Relaxed structures from a DFT study of the gas-phase ligand exchange In(CH3)3 + Al(C2H5)3 → In(C2H5)(CH3)2 + Al(C2H5)2(CH3)

They can include metastable forms and fragments. Learned potentials proposed many of the starting structures.

A free molecule (4 C, 11 H and 1 In atoms, singlet), relaxed in ωB97X-D3(BJ):
16
pbc="F F F"
In -0.474 -0.4 0.232
C 0.121 1.627 -0.216
H -0.015 2.233 0.697
H -0.601 2.037 -0.944
C 1.554 1.753 -0.745
H 1.83 2.798 -0.973
H 1.699 1.17 -1.669
H 2.291 1.375 -0.017
C 0.916 -2.002 -0.147
H 1.919 -1.625 -0.399
H 0.999 -2.667 0.727
H 0.561 -2.618 -0.991
C -2.43 -0.85 1.013
H -2.933 0.045 1.408
H -2.373 -1.606 1.812
H -3.063 -1.269 0.212

The products' complex (1 Al, 9 C, 24 H and 1 In atoms, singlet), relaxed in ωB97X-D3(BJ):
35
pbc="F F F"
In 1.266 -0.897 -0.285
C 1.701 -2.293 -1.844
H 0.903 -2.282 -2.601
H 1.773 -3.31 -1.429
H 2.657 -2.062 -2.34
C -2.429 0.731 -1.635
H -2.442 1.709 -2.145
H -3.408 0.618 -1.138
H -2.377 -0.045 -2.418
C -1.001 -1.461 0.202
H -1.292 -2.1 -0.645
H -1.941 -1.15 0.697
H -0.535 -2.101 0.971
Al -0.977 0.593 -0.324
C 0.795 1.173 -1.384
H 1.813 1.408 -1.02
H 0.291 2.135 -1.154
C 0.812 0.972 -2.906
H 1.452 0.125 -3.196
H 1.187 1.862 -3.437
H -0.196 0.757 -3.293
C 2.241 -0.441 1.575
H 2.34 0.655 1.64
H 3.266 -0.844 1.544
C 1.493 -0.979 2.799
H 1.4 -2.078 2.772
H 0.472 -0.57 2.862
H 2.004 -0.723 3.743
C -0.995 1.663 1.329
H -1.168 2.719 1.046
H 0.002 1.657 1.807
C -2.06 1.232 2.349
H -1.873 0.212 2.726
H -3.07 1.224 1.904
H -2.106 1.892 3.233

An intermediate (1 Al, 9 C, 24 H and 1 In atoms, singlet), relaxed in ωB97X-D3(BJ):
35
pbc="F F F"
In 0.173 1.474 -1.364
C -2.021 0.583 -0.956
H -2.766 0.346 -0.172
H -2.307 1.611 -1.241
H -2.233 -0.075 -1.811
C 0.388 3.296 -0.264
H 0.506 3.08 0.808
H -0.502 3.932 -0.39
H 1.265 3.866 -0.605
C 0.385 1.021 -3.44
H 0.11 -0.027 -3.632
H -0.276 1.669 -4.037
H 1.417 1.18 -3.786
Al -0.711 -0.336 0.419
C 1.353 -0.218 -0.189
H 2.106 0.58 -0.052
H 1.374 -0.664 0.827
C 1.861 -1.26 -1.195
H 2.788 -1.749 -0.852
H 2.076 -0.806 -2.175
H 1.115 -2.05 -1.367
C -1.136 -2.251 0.306
H -1.08 -2.628 -0.731
H -2.199 -2.363 0.595
C -0.267 -3.118 1.232
H -0.324 -2.772 2.279
H -0.56 -4.182 1.229
H 0.798 -3.082 0.944
C -0.882 0.619 2.137
H -1.208 1.659 1.951
H -1.724 0.153 2.686
C 0.364 0.628 3.034
H 0.194 1.124 4.006
H 0.717 -0.395 3.257
H 1.206 1.154 2.552

An intermediate (1 Al, 9 C, 24 H and 1 In atoms, singlet), relaxed in ωB97X-D3(BJ):
35
pbc="F F F"
In 0.041 -1.822 -0.245
C -0.862 -3.067 1.238
H -1.302 -2.448 2.033
H -1.657 -3.687 0.797
H -0.118 -3.741 1.691
C 1.59 -0.496 0.991
H 2.365 -1.117 0.512
H 1.407 -0.881 2.005
H 2.111 0.471 1.13
C 1.058 -2.276 -2.071
H 1.986 -2.828 -1.856
H 0.443 -2.894 -2.742
H 1.321 -1.347 -2.597
Al 0.128 0.84 0.228
C -0.618 1.632 1.867
H 0.197 2.091 2.457
H -1.28 2.475 1.592
C -1.391 0.636 2.746
H -1.821 1.1 3.651
H -0.744 -0.19 3.088
H -2.229 0.172 2.197
C -1.536 -0.118 -0.763
H -1.907 0.864 -0.404
H -2.293 -0.788 -0.319
C -1.635 -0.131 -2.296
H -1.497 -1.142 -2.709
H -2.616 0.23 -2.648
H -0.862 0.505 -2.752
C 0.974 1.932 -1.17
H 1.399 1.285 -1.959
H 0.198 2.536 -1.676
C 2.066 2.864 -0.62
H 2.522 3.501 -1.398
H 1.669 3.54 0.157
H 2.892 2.298 -0.155
